Relaxed structures from a DFT study of these cases:
- a 2-atom Au cluster on bare TiN(111), ending in Ti
- a single Au adatom on bare TiN(111), ending in Ti
- a 3-atom Au cluster on bare TiN(111), ending in Ti
- a 4-atom Au cluster on bare TiN(111), ending in Ti
- a 5-atom Au cluster on bare TiN(111), ending in Ti
- a 6-atom Au cluster on bare TiN(111), ending in Ti

They can include metastable forms and reference structures, such as a clean host or a free molecule. Learned potentials proposed many of the starting structures, and made any amorphous part.

A slab (Au4N36O12Ti48, net moment 3.6 μB), relaxed in PBEsol with the first 48 atoms held:
100
Lattice="10.3475 0 0 -5.1737 8.9612 0 0 0 26.7" pbc="T T F"
O 1.725 0 2
O 6.898 0 2
O -0.862 1.494 2
O 4.311 1.494 2
O 1.725 2.987 2
O 6.898 2.987 2
O -0.862 4.481 2
O 4.311 4.481 2
O -3.449 5.974 2
O 1.725 5.974 2
O -0.862 7.468 2
O 4.311 7.468 2
Ti 3.449 0 2.95
Ti 8.623 0 2.95
Ti 0.862 1.494 2.95
Ti 6.036 1.494 2.95
Ti -1.725 2.987 2.95
Ti 3.449 2.987 2.95
Ti 0.862 4.481 2.95
Ti 6.036 4.481 2.95
Ti -1.725 5.974 2.95
Ti 3.449 5.974 2.95
Ti -4.312 7.468 2.95
Ti 0.862 7.468 2.95
N 0 0 4.17
N 5.174 0 4.17
N 2.587 1.494 4.17
N 7.761 1.494 4.17
N 0 2.987 4.17
N 5.174 2.987 4.17
N -2.587 4.481 4.17
N 2.587 4.481 4.17
N 0 5.974 4.17
N 5.174 5.974 4.17
N -2.587 7.468 4.17
N 2.587 7.468 4.17
Ti 1.725 0 5.389
Ti 6.898 0 5.389
Ti -0.862 1.494 5.389
Ti 4.311 1.494 5.389
Ti 1.725 2.987 5.389
Ti 6.898 2.987 5.389
Ti -0.862 4.481 5.389
Ti 4.311 4.481 5.389
Ti -3.449 5.974 5.389
Ti 1.725 5.974 5.389
Ti -0.862 7.468 5.389
Ti 4.311 7.468 5.389
N 3.449 0 6.608
N 0.859 1.494 6.611
N 6.036 1.494 6.608
N -1.726 2.99 6.612
N 3.449 2.987 6.608
N 0.86 4.478 6.612
N 6.038 4.484 6.611
N -1.721 5.974 6.612
N 3.453 5.975 6.612
N -4.313 7.471 6.612
N 0.864 7.465 6.611
N 3.448 8.958 6.612
Ti 10.342 0.002 7.841
Ti 2.585 1.494 7.838
Ti 7.762 1.494 7.834
Ti -0.006 2.985 7.841
Ti 5.174 2.988 7.838
Ti -2.586 4.486 7.841
Ti 2.586 4.482 7.834
Ti 0.004 5.97 7.841
Ti 5.178 5.978 7.841
Ti -2.588 7.466 7.833
Ti 2.588 7.462 7.841
Ti 0.001 8.96 7.838
N 4.311 1.493 9.065
N 9.464 1.494 9.06
N 1.711 2.991 9.057
N 6.909 2.997 9.056
N -0.862 4.481 9.067
N 4.314 4.495 9.056
N -3.439 5.992 9.06
N 1.735 5.956 9.06
N -0.859 7.454 9.057
N 4.312 7.468 9.067
N -3.463 8.957 9.057
N 1.735 8.952 9.056
Ti 0.868 1.494 10.146
Ti 6.049 1.494 10.14
Ti 3.443 2.998 10.14
Ti 6.033 4.475 10.146
Ti 0.86 7.473 10.146
Ti -1.731 8.95 10.141
Ti 8.625 0.001 10.152
Ti -1.723 2.987 10.152
Ti 0.862 4.482 10.152
Ti -1.726 5.973 10.152
Ti 3.448 5.976 10.152
Ti -4.312 7.466 10.152
Au 2.567 1.491 12.187
Au 5.182 3.002 12.186
Au 0.008 8.943 12.187
Au 4.311 1.493 14.28

A slab (Au4N36O12Ti48, net moment 5.9 μB), relaxed in r2SCAN+rVV10 with the first 48 atoms held:
100
Lattice="10.3475 0 0 -5.1737 8.9612 0 0 0 26.7" pbc="T T F"
O 1.725 0 2
O 6.898 0 2
O -0.862 1.494 2
O 4.311 1.494 2
O 1.725 2.987 2
O 6.898 2.987 2
O -0.862 4.481 2
O 4.311 4.481 2
O -3.449 5.974 2
O 1.725 5.974 2
O -0.862 7.468 2
O 4.311 7.468 2
Ti 3.449 0 2.95
Ti 8.623 0 2.95
Ti 0.862 1.494 2.95
Ti 6.036 1.494 2.95
Ti -1.725 2.987 2.95
Ti 3.449 2.987 2.95
Ti 0.862 4.481 2.95
Ti 6.036 4.481 2.95
Ti -1.725 5.974 2.95
Ti 3.449 5.974 2.95
Ti -4.312 7.468 2.95
Ti 0.862 7.468 2.95
N 0 0 4.17
N 5.174 0 4.17
N 2.587 1.494 4.17
N 7.761 1.494 4.17
N 0 2.987 4.17
N 5.174 2.987 4.17
N -2.587 4.481 4.17
N 2.587 4.481 4.17
N 0 5.974 4.17
N 5.174 5.974 4.17
N -2.587 7.468 4.17
N 2.587 7.468 4.17
Ti 1.725 0 5.389
Ti 6.898 0 5.389
Ti -0.862 1.494 5.389
Ti 4.311 1.494 5.389
Ti 1.725 2.987 5.389
Ti 6.898 2.987 5.389
Ti -0.862 4.481 5.389
Ti 4.311 4.481 5.389
Ti -3.449 5.974 5.389
Ti 1.725 5.974 5.389
Ti -0.862 7.468 5.389
Ti 4.311 7.468 5.389
N 3.452 0.004 6.625
N 8.62 -0.001 6.63
N 0.86 1.494 6.626
N 6.037 1.495 6.628
N 3.451 2.993 6.628
N 8.625 2.982 6.628
N 0.864 4.479 6.628
N 6.034 4.48 6.626
N -1.721 5.97 6.625
N 3.446 5.975 6.63
N 0.863 7.468 6.629
N 6.031 7.468 6.626
Ti -2.588 7.468 7.842
Ti 5.18 -0.001 7.867
Ti 10.343 0.001 7.863
Ti 2.585 1.506 7.854
Ti 7.759 1.492 7.876
Ti -0.001 2.988 7.864
Ti 5.172 2.986 7.864
Ti 2.585 4.482 7.876
Ti 7.758 4.468 7.854
Ti 0.006 5.975 7.867
Ti 5.17 5.973 7.863
Ti 2.585 7.468 7.87
N 1.708 0.004 9.05
N 6.881 5.971 9.05
N 6.905 0.011 9.093
N 4.318 1.503 9.08
N 9.48 1.496 9.089
N 1.732 2.982 9.085
N 6.906 2.993 9.085
N -0.856 4.472 9.08
N 4.306 4.479 9.089
N 1.732 5.964 9.093
N -0.858 7.468 9.098
N 4.307 7.468 9.085
Ti 3.433 0.026 10.158
Ti 0.865 1.493 10.217
Ti 6.044 1.514 10.217
Ti -1.716 2.986 10.228
Ti 3.458 2.989 10.228
Ti 0.87 4.461 10.217
Ti 6.039 4.482 10.217
Ti -1.741 5.948 10.158
Ti 3.451 5.98 10.223
Ti 0.888 7.468 10.214
Ti 6.025 7.468 10.221
Ti 3.451 8.956 10.223
Au -3.325 5.987 12.236
Au -0.163 5.993 12.22
Au -0.164 8.944 12.22
Au -3.322 8.951 12.236

A slab (Au4N36O12Ti48, net moment 4.8 μB), relaxed in RPBE with the first 48 atoms held:
100
Lattice="10.3475 0 0 -5.1737 8.9612 0 0 0 26.7" pbc="T T F"
O 1.725 0 2
O 6.898 0 2
O -0.862 1.494 2
O 4.311 1.494 2
O 1.725 2.987 2
O 6.898 2.987 2
O -0.862 4.481 2
O 4.311 4.481 2
O -3.449 5.974 2
O 1.725 5.974 2
O -0.862 7.468 2
O 4.311 7.468 2
Ti 3.449 0 2.95
Ti 8.623 0 2.95
Ti 0.862 1.494 2.95
Ti 6.036 1.494 2.95
Ti -1.725 2.987 2.95
Ti 3.449 2.987 2.95
Ti 0.862 4.481 2.95
Ti 6.036 4.481 2.95
Ti -1.725 5.974 2.95
Ti 3.449 5.974 2.95
Ti -4.312 7.468 2.95
Ti 0.862 7.468 2.95
N 0 0 4.17
N 5.174 0 4.17
N 2.587 1.494 4.17
N 7.761 1.494 4.17
N 0 2.987 4.17
N 5.174 2.987 4.17
N -2.587 4.481 4.17
N 2.587 4.481 4.17
N 0 5.974 4.17
N 5.174 5.974 4.17
N -2.587 7.468 4.17
N 2.587 7.468 4.17
Ti 1.725 0 5.389
Ti 6.898 0 5.389
Ti -0.862 1.494 5.389
Ti 4.311 1.494 5.389
Ti 1.725 2.987 5.389
Ti 6.898 2.987 5.389
Ti -0.862 4.481 5.389
Ti 4.311 4.481 5.389
Ti -3.449 5.974 5.389
Ti 1.725 5.974 5.389
Ti -0.862 7.468 5.389
Ti 4.311 7.468 5.389
N 3.452 0.002 6.66
N 0.861 1.493 6.66
N 6.036 1.493 6.66
N -1.723 2.984 6.66
N 3.451 2.991 6.66
N 0.862 4.481 6.66
N 6.034 4.482 6.66
N -1.722 5.972 6.66
N 3.447 5.976 6.662
N 0.862 7.468 6.663
N 6.034 7.468 6.662
N 3.447 8.96 6.662
Ti 2.589 1.501 7.912
Ti 7.76 1.493 7.923
Ti -0.001 2.988 7.914
Ti 5.173 2.986 7.914
Ti 2.586 4.481 7.923
Ti 7.763 4.473 7.912
Ti 0.002 5.977 7.924
Ti 5.169 5.976 7.917
Ti -2.584 7.468 7.91
Ti 2.584 7.468 7.924
Ti 0.002 8.959 7.924
Ti 5.169 8.96 7.917
N 1.714 0.003 9.14
N 6.888 5.971 9.14
N 6.906 0.007 9.172
N 4.313 1.5 9.163
N 9.478 1.494 9.164
N 1.735 2.982 9.159
N 6.909 2.993 9.159
N -0.861 4.474 9.163
N 4.304 4.481 9.164
N 1.732 5.967 9.171
N -0.863 7.468 9.184
N 4.309 7.468 9.168
Ti 3.439 0.024 10.288
Ti 0.861 1.498 10.296
Ti 6.043 1.511 10.296
Ti -1.717 2.98 10.312
Ti 3.457 2.995 10.312
Ti 0.869 4.463 10.296
Ti 6.034 4.476 10.297
Ti -1.734 5.951 10.287
Ti 3.449 5.979 10.309
Ti 0.873 7.468 10.317
Ti 6.033 7.467 10.325
Ti 3.45 8.957 10.309
Au 1.766 0.057 12.411
Au 5.107 0.052 12.405
Au -3.401 5.912 12.412
Au -0.066 5.923 12.405

A slab (Au4N36O12Ti48, net moment 6.7 μB), relaxed in r2SCAN+rVV10 with the first 48 atoms held:
100
Lattice="10.3475 0 0 -5.1737 8.9612 0 0 0 26.7" pbc="T T F"
O 1.725 0 2
O 6.898 0 2
O -0.862 1.494 2
O 4.311 1.494 2
O 1.725 2.987 2
O 6.898 2.987 2
O -0.862 4.481 2
O 4.311 4.481 2
O -3.449 5.974 2
O 1.725 5.974 2
O -0.862 7.468 2
O 4.311 7.468 2
Ti 3.449 0 2.95
Ti 8.623 0 2.95
Ti 0.862 1.494 2.95
Ti 6.036 1.494 2.95
Ti -1.725 2.987 2.95
Ti 3.449 2.987 2.95
Ti 0.862 4.481 2.95
Ti 6.036 4.481 2.95
Ti -1.725 5.974 2.95
Ti 3.449 5.974 2.95
Ti -4.312 7.468 2.95
Ti 0.862 7.468 2.95
N 0 0 4.17
N 5.174 0 4.17
N 2.587 1.494 4.17
N 7.761 1.494 4.17
N 0 2.987 4.17
N 5.174 2.987 4.17
N -2.587 4.481 4.17
N 2.587 4.481 4.17
N 0 5.974 4.17
N 5.174 5.974 4.17
N -2.587 7.468 4.17
N 2.587 7.468 4.17
Ti 1.725 0 5.389
Ti 6.898 0 5.389
Ti -0.862 1.494 5.389
Ti 4.311 1.494 5.389
Ti 1.725 2.987 5.389
Ti 6.898 2.987 5.389
Ti -0.862 4.481 5.389
Ti 4.311 4.481 5.389
Ti -3.449 5.974 5.389
Ti 1.725 5.974 5.389
Ti -0.862 7.468 5.389
Ti 4.311 7.468 5.389
N 3.451 0 6.627
N 0.862 1.494 6.626
N 6.035 1.492 6.627
N -1.724 2.988 6.627
N 3.449 2.987 6.627
N 0.862 4.482 6.627
N 6.036 4.481 6.626
N -1.723 5.975 6.627
N 3.448 5.976 6.627
N -4.312 7.468 6.627
N 0.862 7.468 6.63
N 3.448 8.96 6.627
Ti 0 0 7.862
Ti 2.586 1.494 7.862
Ti 7.762 1.495 7.864
Ti 0 2.987 7.862
Ti 5.174 2.988 7.862
Ti -2.587 4.48 7.862
Ti 2.588 4.479 7.863
Ti 0.003 5.98 7.876
Ti 5.174 5.974 7.862
Ti -2.589 7.468 7.863
Ti 2.58 7.468 7.876
Ti 0.003 8.956 7.876
N 1.709 0 9.072
N 6.905 0.011 9.099
N -0.855 1.508 9.072
N 4.311 1.495 9.085
N 1.733 2.974 9.072
N 6.907 3.001 9.072
N -0.863 4.479 9.085
N 4.319 4.467 9.072
N 1.731 5.963 9.098
N 6.882 5.975 9.072
N -0.875 7.468 9.098
N 4.313 7.468 9.085
Ti 3.436 0.008 10.2
Ti 8.637 0.007 10.2
Ti 0.862 1.494 10.205
Ti 6.035 1.509 10.2
Ti -1.725 2.987 10.218
Ti 3.449 2.988 10.218
Ti 0.862 4.465 10.199
Ti 6.036 4.481 10.205
Ti -1.738 5.966 10.199
Ti 3.463 5.967 10.199
Ti -4.311 7.468 10.218
Ti 0.862 7.468 10.219
Au 5.145 0.051 12.26
Au -0.03 5.922 12.26
Au 2.646 7.467 12.26
Au 0.863 7.467 14.32

A slab (Au4N36O12Ti48, net moment 5.4 μB), relaxed in RPBE with the first 48 atoms held:
100
Lattice="10.3475 0 0 -5.1737 8.9612 0 0 0 26.7" pbc="T T F"
O 1.725 0 2
O 6.898 0 2
O -0.862 1.494 2
O 4.311 1.494 2
O 1.725 2.987 2
O 6.898 2.987 2
O -0.862 4.481 2
O 4.311 4.481 2
O -3.449 5.974 2
O 1.725 5.974 2
O -0.862 7.468 2
O 4.311 7.468 2
Ti 3.449 0 2.95
Ti 8.623 0 2.95
Ti 0.862 1.494 2.95
Ti 6.036 1.494 2.95
Ti -1.725 2.987 2.95
Ti 3.449 2.987 2.95
Ti 0.862 4.481 2.95
Ti 6.036 4.481 2.95
Ti -1.725 5.974 2.95
Ti 3.449 5.974 2.95
Ti -4.312 7.468 2.95
Ti 0.862 7.468 2.95
N 0 0 4.17
N 5.174 0 4.17
N 2.587 1.494 4.17
N 7.761 1.494 4.17
N 0 2.987 4.17
N 5.174 2.987 4.17
N -2.587 4.481 4.17
N 2.587 4.481 4.17
N 0 5.974 4.17
N 5.174 5.974 4.17
N -2.587 7.468 4.17
N 2.587 7.468 4.17
Ti 1.725 0 5.389
Ti 6.898 0 5.389
Ti -0.862 1.494 5.389
Ti 4.311 1.494 5.389
Ti 1.725 2.987 5.389
Ti 6.898 2.987 5.389
Ti -0.862 4.481 5.389
Ti 4.311 4.481 5.389
Ti -3.449 5.974 5.389
Ti 1.725 5.974 5.389
Ti -0.862 7.468 5.389
Ti 4.311 7.468 5.389
N 3.451 -0.001 6.66
N 8.621 -0.001 6.66
N 0.862 1.494 6.658
N 6.036 1.492 6.66
N -1.724 2.987 6.66
N 3.449 2.987 6.66
N 0.862 4.482 6.66
N 6.036 4.481 6.658
N -1.723 5.975 6.66
N 3.448 5.975 6.66
N -4.312 7.468 6.66
N 0.862 7.468 6.665
Ti 0.001 0.001 7.914
Ti 2.586 1.494 7.914
Ti 7.762 1.495 7.917
Ti 0 2.986 7.914
Ti 5.174 2.989 7.914
Ti 2.588 4.479 7.917
Ti 7.759 4.48 7.914
Ti 0.004 5.982 7.929
Ti 5.175 5.974 7.914
Ti -2.589 7.468 7.917
Ti 2.578 7.468 7.929
Ti 0.004 8.954 7.929
N 1.711 0 9.154
N 6.902 0.007 9.179
N -0.856 1.506 9.154
N 4.31 1.497 9.16
N 1.732 2.976 9.154
N 6.906 2.999 9.154
N -0.864 4.478 9.16
N 4.318 4.469 9.154
N 1.729 5.967 9.179
N 6.885 5.975 9.154
N -0.87 7.468 9.179
N 4.315 7.468 9.16
Ti 3.44 0.01 10.292
Ti 8.636 0.003 10.292
Ti 0.862 1.494 10.292
Ti 6.032 1.506 10.292
Ti -1.724 2.988 10.308
Ti 3.45 2.986 10.307
Ti 0.859 4.468 10.292
Ti 6.036 4.481 10.292
Ti -1.733 5.965 10.292
Ti 3.462 5.971 10.292
Ti -4.313 7.468 10.307
Ti 0.862 7.468 10.345
Au 5.113 0.105 12.439
Au -0.062 5.867 12.438
Au 2.709 7.467 12.439
Au 0.862 7.466 14.555

A slab (Au5N36O12Ti48), relaxed in PBEsol with the first 48 atoms held:
101
Lattice="10.3475 0 0 -5.1737 8.9612 0 0 0 26.7" pbc="T T F"
O 1.725 0 2
O 6.898 0 2
O -0.862 1.494 2
O 4.311 1.494 2
O 1.725 2.987 2
O 6.898 2.987 2
O -0.862 4.481 2
O 4.311 4.481 2
O -3.449 5.974 2
O 1.725 5.974 2
O -0.862 7.468 2
O 4.311 7.468 2
Ti 3.449 0 2.95
Ti 8.623 0 2.95
Ti 0.862 1.494 2.95
Ti 6.036 1.494 2.95
Ti -1.725 2.987 2.95
Ti 3.449 2.987 2.95
Ti 0.862 4.481 2.95
Ti 6.036 4.481 2.95
Ti -1.725 5.974 2.95
Ti 3.449 5.974 2.95
Ti -4.312 7.468 2.95
Ti 0.862 7.468 2.95
N 0 0 4.17
N 5.174 0 4.17
N 2.587 1.494 4.17
N 7.761 1.494 4.17
N 0 2.987 4.17
N 5.174 2.987 4.17
N -2.587 4.481 4.17
N 2.587 4.481 4.17
N 0 5.974 4.17
N 5.174 5.974 4.17
N -2.587 7.468 4.17
N 2.587 7.468 4.17
Ti 1.725 0 5.389
Ti 6.898 0 5.389
Ti -0.862 1.494 5.389
Ti 4.311 1.494 5.389
Ti 1.725 2.987 5.389
Ti 6.898 2.987 5.389
Ti -0.862 4.481 5.389
Ti 4.311 4.481 5.389
Ti -3.449 5.974 5.389
Ti 1.725 5.974 5.389
Ti -0.862 7.468 5.389
Ti 4.311 7.468 5.389
N 3.448 0 6.61
N 8.622 0 6.61
N 0.863 1.497 6.608
N 6.034 1.49 6.61
N -1.722 2.986 6.61
N 3.45 2.99 6.611
N 0.862 4.484 6.611
N 6.035 4.477 6.612
N -1.724 5.972 6.61
N 3.451 5.975 6.61
N 0.86 7.471 6.61
N 6.037 7.464 6.609
Ti 0.001 0 7.831
Ti 5.164 0 7.835
Ti 2.591 1.499 7.833
Ti 7.761 1.492 7.839
Ti 0.002 2.994 7.841
Ti 5.171 2.98 7.837
Ti 2.586 4.484 7.834
Ti 7.761 4.476 7.833
Ti -0.003 5.98 7.837
Ti 5.176 5.967 7.841
Ti -2.583 7.462 7.833
Ti 2.587 7.468 7.839
N 1.741 0 9.039
N 6.886 0 9.063
N -0.856 1.502 9.063
N 4.292 1.494 9.064
N 1.734 3.003 9.062
N 6.891 2.971 9.05
N -0.855 4.496 9.064
N 4.318 4.465 9.064
N -3.44 5.957 9.062
N 1.718 5.99 9.051
N -0.881 7.467 9.064
N 4.318 7.458 9.063
Ti 3.439 0 10.148
Ti 0.884 1.492 10.135
Ti 6.021 1.496 10.145
Ti -1.734 3.001 10.146
Ti 3.441 5.959 10.147
Ti -4.29 7.468 10.135
Ti 0.848 7.465 10.144
Ti 8.623 0 10.154
Ti 3.446 2.987 10.159
Ti 0.871 4.499 10.159
Ti 6.045 4.462 10.158
Ti -1.728 5.973 10.158
Au 0.061 -0.001 12.225
Au 7.762 1.489 12.185
Au 0.004 2.936 12.157
Au 5.179 6.023 12.157
Au 2.589 7.472 12.185

A slab (Au5N36O12Ti48), relaxed in PBEsol with the first 48 atoms held:
101
Lattice="10.3475 0 0 -5.1737 8.9612 0 0 0 26.7" pbc="T T F"
O 1.725 0 2
O 6.898 0 2
O -0.862 1.494 2
O 4.311 1.494 2
O 1.725 2.987 2
O 6.898 2.987 2
O -0.862 4.481 2
O 4.311 4.481 2
O -3.449 5.974 2
O 1.725 5.974 2
O -0.862 7.468 2
O 4.311 7.468 2
Ti 3.449 0 2.95
Ti 8.623 0 2.95
Ti 0.862 1.494 2.95
Ti 6.036 1.494 2.95
Ti -1.725 2.987 2.95
Ti 3.449 2.987 2.95
Ti 0.862 4.481 2.95
Ti 6.036 4.481 2.95
Ti -1.725 5.974 2.95
Ti 3.449 5.974 2.95
Ti -4.312 7.468 2.95
Ti 0.862 7.468 2.95
N 0 0 4.17
N 5.174 0 4.17
N 2.587 1.494 4.17
N 7.761 1.494 4.17
N 0 2.987 4.17
N 5.174 2.987 4.17
N -2.587 4.481 4.17
N 2.587 4.481 4.17
N 0 5.974 4.17
N 5.174 5.974 4.17
N -2.587 7.468 4.17
N 2.587 7.468 4.17
Ti 1.725 0 5.389
Ti 6.898 0 5.389
Ti -0.862 1.494 5.389
Ti 4.311 1.494 5.389
Ti 1.725 2.987 5.389
Ti 6.898 2.987 5.389
Ti -0.862 4.481 5.389
Ti 4.311 4.481 5.389
Ti -3.449 5.974 5.389
Ti 1.725 5.974 5.389
Ti -0.862 7.468 5.389
Ti 4.311 7.468 5.389
N 8.62 0.003 6.612
N 0.862 1.495 6.61
N 6.038 1.492 6.611
N 3.451 2.987 6.608
N 8.621 2.987 6.611
N 0.862 4.479 6.61
N 6.037 4.482 6.611
N -1.728 5.971 6.612
N 3.449 5.978 6.61
N -4.309 7.469 6.611
N 0.864 7.467 6.611
N -1.725 8.957 6.61
Ti 10.342 0.001 7.834
Ti 2.591 1.492 7.831
Ti 7.758 1.497 7.838
Ti -0.003 2.986 7.84
Ti 5.178 2.987 7.835
Ti 2.591 4.482 7.83
Ti 7.758 4.476 7.838
Ti -0.005 5.972 7.834
Ti 5.173 5.979 7.833
Ti -2.586 7.462 7.845
Ti 2.588 7.473 7.845
Ti 0 8.957 7.833
N 4.329 1.497 9.046
N 4.329 4.478 9.046
N 6.898 0.004 9.071
N -0.869 1.504 9.055
N 1.724 2.987 9.069
N 6.879 2.987 9.065
N -0.868 4.47 9.055
N 1.725 5.986 9.059
N 6.898 5.97 9.07
N -0.869 7.452 9.057
N 4.305 7.483 9.058
N -3.449 8.949 9.059
Ti 3.465 0.007 10.132
Ti 0.857 1.48 10.149
Ti 3.471 2.987 10.14
Ti 8.611 2.987 10.142
Ti 0.857 4.494 10.149
Ti 3.464 5.967 10.133
Ti 8.629 0.011 10.163
Ti 6.033 1.492 10.156
Ti 6.034 4.482 10.156
Ti -1.719 5.962 10.162
Ti 0.849 7.474 10.159
Ti 6.024 7.461 10.16
Au 2.581 7.364 12.148
Au -2.589 7.568 12.148
Au 2.593 1.521 12.209
Au 0.021 2.988 12.162
Au 2.593 4.451 12.21

A slab (Au5N36O12Ti48, net moment 2.6 μB), relaxed in PBEsol with the first 48 atoms held:
101
Lattice="10.3475 0 0 -5.1737 8.9612 0 0 0 26.7" pbc="T T F"
O 1.725 0 2
O 6.898 0 2
O -0.862 1.494 2
O 4.311 1.494 2
O 1.725 2.987 2
O 6.898 2.987 2
O -0.862 4.481 2
O 4.311 4.481 2
O -3.449 5.974 2
O 1.725 5.974 2
O -0.862 7.468 2
O 4.311 7.468 2
Ti 3.449 0 2.95
Ti 8.623 0 2.95
Ti 0.862 1.494 2.95
Ti 6.036 1.494 2.95
Ti -1.725 2.987 2.95
Ti 3.449 2.987 2.95
Ti 0.862 4.481 2.95
Ti 6.036 4.481 2.95
Ti -1.725 5.974 2.95
Ti 3.449 5.974 2.95
Ti -4.312 7.468 2.95
Ti 0.862 7.468 2.95
N 0 0 4.17
N 5.174 0 4.17
N 2.587 1.494 4.17
N 7.761 1.494 4.17
N 0 2.987 4.17
N 5.174 2.987 4.17
N -2.587 4.481 4.17
N 2.587 4.481 4.17
N 0 5.974 4.17
N 5.174 5.974 4.17
N -2.587 7.468 4.17
N 2.587 7.468 4.17
Ti 1.725 0 5.389
Ti 6.898 0 5.389
Ti -0.862 1.494 5.389
Ti 4.311 1.494 5.389
Ti 1.725 2.987 5.389
Ti 6.898 2.987 5.389
Ti -0.862 4.481 5.389
Ti 4.311 4.481 5.389
Ti -3.449 5.974 5.389
Ti 1.725 5.974 5.389
Ti -0.862 7.468 5.389
Ti 4.311 7.468 5.389
N 3.453 0.004 6.612
N 8.624 0.001 6.613
N 0.864 1.499 6.612
N 6.038 1.491 6.612
N 3.448 2.985 6.61
N 8.624 2.98 6.613
N 0.859 4.482 6.612
N 6.038 4.475 6.609
N -1.725 5.976 6.613
N 3.443 5.974 6.61
N -4.308 7.474 6.612
N 0.855 7.465 6.613
Ti 0.004 0.015 7.837
Ti 2.584 1.489 7.842
Ti 7.763 1.486 7.846
Ti -0.003 2.989 7.849
Ti 5.17 2.983 7.838
Ti -2.576 4.475 7.832
Ti 2.585 4.475 7.838
Ti -0.008 5.972 7.846
Ti 5.171 5.97 7.819
Ti -2.576 7.478 7.837
Ti 2.576 7.474 7.832
Ti 0.003 8.959 7.849
N -3.438 5.985 9.014
N 4.315 7.483 9.014
N 1.728 0.007 9.072
N -0.859 1.501 9.074
N 4.314 1.479 9.068
N 1.71 2.982 9.068
N 6.905 2.98 9.059
N -0.88 4.473 9.073
N 4.31 4.478 9.062
N 1.715 5.976 9.059
N -0.857 7.475 9.074
N 1.726 8.942 9.073
Ti 3.443 2.977 10.147
Ti 6.056 4.479 10.117
Ti 3.438 5.991 10.117
Ti -4.31 7.47 10.146
Ti 3.451 0.001 10.163
Ti 0.862 1.496 10.163
Ti 6.034 1.496 10.16
Ti 8.621 2.979 10.162
Ti 0.865 4.48 10.16
Ti -1.74 5.977 10.158
Ti 0.856 7.462 10.162
Ti 3.459 8.949 10.158
Au 5.252 3.097 12.179
Au 2.643 4.603 12.179
Au 6.853 5.871 12.184
Au 4.245 7.378 12.184
Au 4.743 5.229 13.861

A slab (Au5N36O12Ti48, net moment 4.3 μB), relaxed in r2SCAN+rVV10 with the first 48 atoms held:
101
Lattice="10.3475 0 0 -5.1737 8.9612 0 0 0 26.7" pbc="T T F"
O 1.725 0 2
O 6.898 0 2
O -0.862 1.494 2
O 4.311 1.494 2
O 1.725 2.987 2
O 6.898 2.987 2
O -0.862 4.481 2
O 4.311 4.481 2
O -3.449 5.974 2
O 1.725 5.974 2
O -0.862 7.468 2
O 4.311 7.468 2
Ti 3.449 0 2.95
Ti 8.623 0 2.95
Ti 0.862 1.494 2.95
Ti 6.036 1.494 2.95
Ti -1.725 2.987 2.95
Ti 3.449 2.987 2.95
Ti 0.862 4.481 2.95
Ti 6.036 4.481 2.95
Ti -1.725 5.974 2.95
Ti 3.449 5.974 2.95
Ti -4.312 7.468 2.95
Ti 0.862 7.468 2.95
N 0 0 4.17
N 5.174 0 4.17
N 2.587 1.494 4.17
N 7.761 1.494 4.17
N 0 2.987 4.17
N 5.174 2.987 4.17
N -2.587 4.481 4.17
N 2.587 4.481 4.17
N 0 5.974 4.17
N 5.174 5.974 4.17
N -2.587 7.468 4.17
N 2.587 7.468 4.17
Ti 1.725 0 5.389
Ti 6.898 0 5.389
Ti -0.862 1.494 5.389
Ti 4.311 1.494 5.389
Ti 1.725 2.987 5.389
Ti 6.898 2.987 5.389
Ti -0.862 4.481 5.389
Ti 4.311 4.481 5.389
Ti -3.449 5.974 5.389
Ti 1.725 5.974 5.389
Ti -0.862 7.468 5.389
Ti 4.311 7.468 5.389
N 3.451 0 6.625
N 8.623 0 6.627
N 0.861 1.495 6.625
N 6.037 1.495 6.624
N -1.723 2.985 6.625
N 3.449 2.987 6.625
N 0.862 4.478 6.626
N 6.036 4.483 6.626
N -1.724 5.974 6.625
N 3.451 5.976 6.625
N 0.863 7.467 6.624
N 6.035 7.467 6.625
Ti 5.176 0 7.853
Ti 10.345 0 7.865
Ti 2.588 1.493 7.857
Ti 7.763 1.492 7.869
Ti -0.002 2.986 7.869
Ti 5.175 2.991 7.858
Ti 2.585 4.483 7.857
Ti 7.759 4.478 7.857
Ti 0.001 5.971 7.859
Ti 5.172 5.976 7.869
Ti -2.586 7.468 7.857
Ti 2.589 7.47 7.869
N 1.738 0 9.065
N 6.887 0 9.092
N -0.857 1.504 9.109
N 4.296 1.496 9.07
N 1.73 3.001 9.079
N 6.892 2.97 9.072
N -0.851 4.491 9.085
N 4.323 4.471 9.085
N 1.718 5.992 9.072
N 6.903 5.961 9.079
N -0.878 7.466 9.07
N 4.317 7.458 9.109
Ti 3.446 0 10.216
Ti 8.615 0 10.212
Ti 0.899 1.492 10.187
Ti 6.006 1.494 10.195
Ti 3.445 2.991 10.221
Ti 8.604 3.018 10.198
Ti 0.886 4.508 10.212
Ti 6.059 4.454 10.213
Ti 3.43 5.944 10.198
Ti -1.729 5.971 10.221
Ti -4.275 7.47 10.187
Ti 0.832 7.468 10.195
Au 7.736 1.507 12.245
Au 0.015 2.961 12.213
Au 5.189 6.002 12.213
Au 2.562 7.455 12.245
Au 0.073 0.001 12.281
